Relaxed surfaces of Pd6VSb (Fm-3m)

Miller indices refer to the conventional cell with roughly a = 7.9 Å. A slab's termination, or an adsorbate's site, needn't be the most stable one. Unless it was free, the lattice is the bulk crystal's, which may come from another functional.

A (111) slab (24 Pd, 4 Sb and 4 V atoms, net moment 0.3 μB), relaxed in r2SCAN with the first 16 atoms held:
32
Lattice="5.5943 0 0 -2.7972 4.8448 0 0 0 30.5471" pbc="T T F"
Sb 0 0 11.848
Pd 2.797 0 11.848
Pd -1.399 2.422 11.848
Pd 1.399 2.422 11.848
Pd 1.399 0.807 14.132
Pd 4.196 0.807 14.132
V 0 3.23 14.132
Pd 2.797 3.23 14.132
Pd 0 1.615 16.415
Sb 2.797 1.615 16.415
Pd -1.399 4.037 16.415
Pd 1.399 4.037 16.415
V 0 0 18.699
Pd 2.797 0 18.699
Pd -1.399 2.422 18.699
Pd 1.399 2.422 18.699
Pd 1.414 0.816 7.312
Pd 4.181 0.816 7.312
Sb 0 3.23 7.318
Pd 2.797 3.213 7.312
V 2.797 1.615 9.497
Pd 0 1.612 9.566
Pd -1.401 4.039 9.566
Pd 1.401 4.039 9.566
Pd 1.392 0.804 20.954
Pd 4.202 0.804 20.954
Pd 2.797 3.238 20.954
Sb 0 3.23 21.128
V 2.797 1.615 23.155
Pd 0 1.604 23.296
Pd -1.408 4.043 23.296
Pd 1.408 4.043 23.296

A (100) slab (36 Pd, 6 Sb and 6 V atoms), relaxed in r2SCAN with the first 16 atoms held:
48
Lattice="5.5943 0 0 0 11.1886 0 0 0 24.4494" pbc="T T F"
Pd 1.399 1.399 11.236
Pd 4.196 1.399 11.236
Pd 1.399 4.196 11.236
Pd 4.196 4.196 11.236
Pd 1.399 6.993 11.236
Pd 4.196 6.993 11.236
Pd 1.399 9.79 11.236
Pd 4.196 9.79 11.236
Sb 0 0 13.214
Pd 2.797 0 13.214
Pd 0 2.797 13.214
V 2.797 2.797 13.214
Sb 0 5.594 13.214
Pd 2.797 5.594 13.214
Pd 0 8.391 13.214
V 2.797 8.391 13.214
Pd 1.359 1.361 7.375
Pd 4.235 1.361 7.375
Pd 1.359 4.237 7.374
Pd 4.235 4.237 7.374
Pd 1.359 6.955 7.375
Pd 4.235 6.955 7.375
Pd 1.359 9.832 7.374
Pd 4.235 9.832 7.374
V 0 0.006 9.131
V 0 5.601 9.131
Sb 2.797 2.8 9.164
Sb 2.797 8.394 9.164
Pd 2.797 0.001 9.297
Pd 0 2.799 9.298
Pd 2.797 5.596 9.297
Pd 0 8.393 9.298
Pd 1.397 1.397 15.215
Pd 4.197 1.397 15.215
Pd 1.411 4.175 15.189
Pd 4.183 4.175 15.189
Pd 1.397 6.991 15.215
Pd 4.197 6.991 15.215
Pd 1.411 9.77 15.189
Pd 4.183 9.77 15.189
V 0 5.541 17.056
V 0 11.136 17.056
Pd 2.797 0.003 17.161
Pd 0 2.798 17.175
Sb 2.797 2.808 17.187
Pd 2.797 5.598 17.161
Pd 0 8.392 17.175
Sb 2.797 8.403 17.187

A (331) slab (36 Pd, 6 Sb and 6 V atoms, net moment 0.4 μB), relaxed in r2SCAN with the first 20 atoms held:
48
Lattice="5.5943 0 0 2.7972 12.1925 0 0 0 25.4502" pbc="T T F"
V 2.797 4.492 10.91
Pd 5.594 4.492 10.91
Pd 4.196 10.588 10.91
Pd 6.993 10.588 10.91
Sb 2.797 0.642 11.818
Pd 5.594 0.642 11.818
Pd 4.196 6.738 11.818
Pd 6.993 6.738 11.818
Pd 1.399 2.888 12.725
Pd 4.196 2.888 12.725
Pd 2.797 8.984 12.725
V 5.594 8.984 12.725
Pd 2.797 5.134 13.633
Sb 5.594 5.134 13.633
Pd 4.196 11.23 13.633
Pd 6.993 11.23 13.633
Pd 2.797 1.283 14.54
V 5.594 1.283 14.54
Pd 4.196 7.38 14.54
Pd 6.993 7.38 14.54
Pd 1.37 1.533 7.433
Pd 4.237 1.537 7.434
Sb 5.595 3.798 8.226
Pd 4.172 10.081 8.248
Pd 7.028 10.081 8.249
Pd 2.796 3.84 8.263
V 2.808 12.13 8.958
Pd 2.802 0.015 9.138
Pd 1.411 6.066 9.132
Pd 4.183 6.064 9.131
Sb 2.8 8.329 9.847
Pd 1.397 2.257 10.049
Pd 5.595 8.351 10.017
Pd 4.195 2.26 10.05
Pd 5.595 9.623 15.378
Pd 1.414 3.581 15.5
Pd 4.181 3.581 15.5
Sb 2.798 9.535 15.531
V 2.795 5.826 16.308
Pd 5.595 5.757 16.367
Pd 4.203 11.86 16.41
Pd 6.985 11.859 16.412
Sb 2.798 1.888 17.123
Pd 5.594 1.912 17.129
Pd 4.203 7.945 17.267
Pd 6.986 7.947 17.267
V 5.59 10.136 17.954
Pd 2.8 10.193 18.087

A (110) slab (48 Pd, 8 Sb and 8 V atoms), relaxed in r2SCAN with the first 32 atoms held:
64
Lattice="9.6896 0 0 -3.2299 9.1355 0 0 0 24.3501" pbc="T T F"
Pd 2.422 0 10.077
Pd 7.267 0 10.077
Pd -0.807 2.284 10.077
Pd 4.037 2.284 10.077
Pd 0.807 4.568 10.077
Pd 5.652 4.568 10.077
Pd -2.422 6.852 10.077
Pd 2.422 6.852 10.077
V 0 0 11.476
Pd 4.845 0 11.476
Pd 1.615 2.284 11.476
Sb 6.46 2.284 11.476
Pd -1.615 4.568 11.476
V 3.23 4.568 11.476
Sb 0 6.852 11.476
Pd 4.845 6.852 11.476
Pd 2.422 0 12.874
Pd 7.267 0 12.874
Pd -0.807 2.284 12.874
Pd 4.037 2.284 12.874
Pd 0.807 4.568 12.874
Pd 5.652 4.568 12.874
Pd -2.422 6.852 12.874
Pd 2.422 6.852 12.874
Pd 0 0 14.273
V 4.845 0 14.273
Sb 1.615 2.284 14.273
Pd 6.46 2.284 14.273
V -1.615 4.568 14.273
Pd 3.23 4.568 14.273
Pd 0 6.852 14.273
Sb 4.845 6.852 14.273
Pd 7.152 0.045 7.38
Pd 4.119 2.202 7.379
Pd 8.8 2.366 7.379
Pd 5.768 4.523 7.38
Pd 0.692 4.613 7.38
Pd -2.341 6.77 7.379
Pd 2.341 6.934 7.379
Pd -0.692 9.09 7.38
Sb 1.615 2.284 8.495
Sb 4.845 6.852 8.495
V 4.845 0 8.604
V -1.615 4.568 8.604
Pd 0 0 8.693
Pd 6.46 2.284 8.724
Pd 3.23 4.568 8.693
Pd 0 6.852 8.724
Pd 7.274 0.015 15.734
Pd 4.052 2.29 15.73
Pd 8.867 2.277 15.73
Pd 0.815 4.583 15.734
Pd 5.645 4.553 15.734
Pd 2.407 6.845 15.73
Pd -2.407 6.858 15.73
Pd -0.815 9.121 15.734
V 0 0 16.9
V 3.23 4.568 16.9
Pd 4.845 0 16.979
Pd 1.615 2.284 16.961
Sb 6.46 2.284 16.965
Pd -1.615 4.568 16.979
Sb 0 6.852 16.965
Pd 4.845 6.852 16.961
